Relaxed structures: I-42d CuAlTe2(110) on Pnma LaLuO3(001)

2 cells of CuAlTe2(110) on 2 of LaLuO3(001), with [1-10] along [010]; the film is strained by −0.4% and −2.5% in the plane and +1.0% along its normal. The learned potential PET-MAD placed the film on the substrate, for up to three pairs of terminations. DFT then relaxed up to 6 Å on each side of the interface, with the rest of the substrate held and the rest of the film rigid, and the same atoms of each slab alone.

The interface (18 Al, 18 Cu, 28 La, 28 Lu, 84 O and 36 Te atoms), relaxed in r2SCAN+rVV10:
212
Lattice="0 8.2952 0 -11.9123 0 0 0 0 51.84" pbc="T T F"
O -9.749 0.174 6.673
O -3.793 0.174 6.673
O -9.749 3.971 6.673
O -3.793 3.971 6.673
O -11.521 6.22 7.069
O -5.564 6.22 7.069
La -9.073 6.222 7.253
La -3.117 6.222 7.253
La -8.729 2.075 7.425
La -2.772 2.075 7.425
Lu -11.71 4.17 7.545
Lu -5.754 4.17 7.545
Lu -11.709 8.272 7.548
Lu -5.753 8.272 7.548
O -6.306 2.073 7.758
O -0.349 2.073 7.758
O -7.693 4.7 8.607
O -1.737 4.7 8.607
O -7.693 7.737 8.608
O -1.736 7.737 8.608
O -10.873 4.445 9.423
O -4.916 4.445 9.423
O -10.873 7.994 9.426
O -4.917 7.994 9.426
O -9.207 2.074 9.682
O -3.251 2.074 9.682
La -6.283 6.217 10.249
La -0.327 6.217 10.249
Lu -8.912 4.162 10.348
Lu -2.956 4.162 10.348
Lu -8.912 8.28 10.348
Lu -2.956 8.28 10.348
La -11.598 2.074 10.476
La -5.642 2.074 10.476
O -8.655 6.222 11.053
O -2.699 6.222 11.053
O -7.163 0.563 11.529
O -1.207 0.563 11.529
O -7.162 3.589 11.527
O -1.205 3.589 11.527
O -10.109 0.511 12.129
O -4.153 0.511 12.129
O -10.109 3.636 12.129
O -4.153 3.636 12.129
O -11.631 6.221 12.587
O -5.675 6.221 12.587
La -8.645 2.074 13.181
La -2.689 2.074 13.181
Lu -5.956 0 13.26
Lu 0 0 13.26
Lu -5.956 4.148 13.26
Lu 0 4.148 13.26
La -9.223 6.221 13.34
La -3.267 6.221 13.34
O -6.238 2.074 13.933
O -0.281 2.074 13.933
O -7.759 4.659 14.391
O -1.803 4.659 14.391
O -7.759 7.784 14.391
O -1.803 7.784 14.391
O -10.737 4.659 15.018
O -4.781 4.659 15.018
O -10.737 7.784 15.018
O -4.781 7.784 15.018
O -9.216 2.074 15.476
O -3.26 2.074 15.476
Lu -8.934 0 16.149
Lu -2.978 0 16.149
Lu -8.934 4.148 16.149
Lu -2.978 4.148 16.149
La -6.245 6.221 16.069
La -0.289 6.221 16.069
La -11.623 2.074 16.229
La -5.667 2.074 16.229
O -8.653 6.221 16.822
O -2.697 6.221 16.822
O -7.131 0.511 17.28
O -1.175 0.511 17.28
O -7.131 3.636 17.28
O -1.175 3.636 17.28
O -10.109 0.511 17.907
O -4.153 0.511 17.907
O -10.109 3.636 17.907
O -4.153 3.636 17.907
O -11.631 6.221 18.365
O -5.675 6.221 18.365
Lu -5.956 0 19.038
Lu 0 0 19.038
La -8.645 2.074 18.958
La -2.689 2.074 18.958
Lu -5.956 4.148 19.038
Lu 0 4.148 19.038
La -9.223 6.221 19.118
La -3.267 6.221 19.118
O -6.238 2.074 19.711
O -0.281 2.074 19.711
O -7.759 4.659 20.169
O -1.803 4.659 20.169
O -7.759 7.784 20.169
O -1.803 7.784 20.169
O -10.647 4.636 20.747
O -10.644 7.803 20.742
O -4.694 4.633 20.753
O -4.699 7.814 20.759
O -9.173 2.078 21.36
O -3.199 2.068 21.369
La -6.232 6.225 21.784
La -0.266 6.216 21.793
Lu -8.904 0.005 21.942
Lu -2.94 4.147 21.946
La -11.657 2.075 22.005
La -5.682 2.068 22.013
Lu -8.914 4.145 21.957
Lu -2.95 8.288 21.964
O -8.721 6.227 22.634
O -2.754 6.212 22.628
O -0.921 0.106 22.763
O -6.875 0.157 22.776
O -6.902 3.997 22.786
O -0.894 4.03 22.756
O -10.009 0.466 23.842
O -3.959 0.406 23.944
O -9.928 3.726 23.938
O -4.042 3.695 23.851
O -5.601 6.211 24.158
O -11.559 6.23 24.252
O -0.647 2.073 24.509
Lu -0.045 0.032 24.627
O -6.483 2.069 24.622
Lu -5.993 4.147 24.628
Lu -0.059 4.128 24.672
Lu -6.003 8.272 24.676
La -9.119 6.22 24.854
La -3.13 6.21 24.861
La -8.74 1.992 25.172
La -2.828 2.149 25.196
O -1.938 4.38 25.721
O -7.904 8.045 25.704
O -7.759 4.341 26.017
O -1.788 8.069 26.024
Te -11.323 2.003 27.499
Cu -1.027 4.061 27.494
Cu -6.983 8.151 27.491
Te -5.445 2.055 27.564
Al -6.973 4.352 27.582
Te -11.281 6.104 27.602
Te -5.222 6.249 27.552
Al -1.013 8.198 27.588
Cu -9.95 1.995 29.646
Te -2.412 4.126 29.646
Te -8.363 8.284 29.644
Al -3.967 2.025 29.739
Cu -3.944 6.157 29.748
Te -8.383 4.023 29.756
Al -9.869 6.158 29.797
Te -2.431 8.2 29.779
Te -11.327 1.982 31.808
Al -0.969 4.076 31.848
Te -5.401 6.114 31.83
Te -5.399 2.054 31.927
Cu -6.925 4.082 31.859
Te -11.372 6.21 31.933
Al -6.923 8.234 31.851
Cu -0.956 8.263 31.866
Al -9.894 2.016 34.009
Cu -3.948 2.008 34.014
Te -2.419 4.045 34.046
Te -8.364 4.126 33.974
Cu -9.904 6.156 34.014
Al -3.938 6.164 34.009
Te -8.375 8.192 34.046
Te -2.407 8.274 33.974
Te -5.396 1.97 36.124
Te -11.352 6.118 36.124
Te -11.343 2.053 36.197
Al -6.916 4.089 36.162
Cu -0.97 4.082 36.155
Te -5.386 6.2 36.197
Cu -6.926 8.229 36.155
Al -0.96 8.236 36.162
Cu -9.904 2.008 38.313
Al -3.938 2.016 38.308
Te -8.375 4.045 38.346
Te -2.407 4.126 38.273
Al -9.894 6.164 38.308
Cu -3.948 6.156 38.313
Te -2.419 8.192 38.346
Te -8.364 8.274 38.273
Te -11.321 1.974 40.424
Al -0.97 4.053 40.447
Te -5.364 6.122 40.424
Al -6.926 8.201 40.447
Te -5.422 2.043 40.501
Cu -6.942 4.109 40.483
Te -11.379 6.191 40.501
Cu -0.986 8.256 40.483
Te -2.474 0.112 42.565
Al -9.83 2.074 42.603
Te -2.464 4.022 42.581
Te -8.43 4.26 42.565
Al -3.874 6.222 42.603
Te -8.42 8.17 42.581
Cu -4.294 2.148 42.84
Cu -10.25 6.296 42.84
Al -6.291 3.877 43.995
Al -0.335 8.025 43.995
Cu -0.449 4.105 44.067
Cu -6.405 8.253 44.067
Te -11.199 1.959 44.798
Te -5.243 6.106 44.798
Te -5.306 1.901 45.173
Te -11.262 6.048 45.173

The strained slab of I-42d CuAlTe2(110) alone (18 Al, 18 Cu and 36 Te atoms), relaxed in r2SCAN+rVV10:
72
Lattice="0 8.2952 0 -11.9123 0 0 0 0 32" pbc="T T F"
Te -11.27 2.132 6.995
Te -5.314 6.28 6.995
Te -5.282 2.059 7.349
Te -11.238 6.207 7.349
Cu -0.481 4.068 8.067
Cu -6.438 8.216 8.067
Al -0.349 0.155 8.169
Al -6.305 4.303 8.169
Cu -10.232 1.894 9.315
Cu -4.276 6.042 9.315
Te -8.437 0 9.563
Al -3.905 1.947 9.552
Te -8.444 3.909 9.6
Te -2.481 4.147 9.563
Al -9.86 6.094 9.552
Te -2.487 8.057 9.6
Te -11.39 1.967 11.644
Te -5.434 6.115 11.644
Te -5.38 2.039 11.747
Cu -6.95 4.049 11.68
Al -0.989 4.104 11.713
Te -11.336 6.187 11.747
Cu -0.993 8.196 11.68
Al -6.945 8.252 11.713
Te -8.379 4.104 13.817
Te -2.423 8.251 13.817
Al -9.91 1.993 13.852
Cu -3.964 1.986 13.857
Te -2.435 4.022 13.889
Cu -9.92 6.133 13.857
Al -3.953 6.141 13.852
Te -8.391 8.169 13.889
Te -5.411 1.948 15.967
Te -11.358 2.03 16.041
Al -6.932 4.066 16.005
Cu -0.985 4.059 15.998
Te -11.367 6.095 15.967
Te -5.402 6.177 16.041
Cu -6.942 8.207 15.998
Al -0.976 8.214 16.005
Te -2.423 4.104 18.116
Te -8.379 8.251 18.116
Cu -9.92 1.986 18.156
Al -3.953 1.993 18.151
Te -8.391 4.022 18.189
Al -9.91 6.141 18.151
Cu -3.964 6.133 18.156
Te -2.435 8.169 18.189
Te -11.336 1.952 20.267
Te -5.438 2.021 20.344
Al -0.986 4.03 20.29
Cu -6.958 4.086 20.326
Te -5.38 6.099 20.267
Te -11.394 6.168 20.344
Al -6.942 8.178 20.29
Cu -1.002 8.233 20.326
Te -2.49 0.09 22.408
Al -9.845 2.052 22.447
Te -2.479 3.999 22.424
Te -8.446 4.237 22.408
Al -3.889 6.199 22.447
Te -8.435 8.147 22.424
Cu -4.309 2.125 22.684
Cu -10.265 6.273 22.684
Al -6.307 3.854 23.839
Al -0.35 8.002 23.839
Cu -0.464 4.082 23.91
Cu -6.42 8.23 23.91
Te -11.215 1.936 24.642
Te -5.259 6.083 24.642
Te -5.321 1.878 25.017
Te -11.277 6.026 25.017
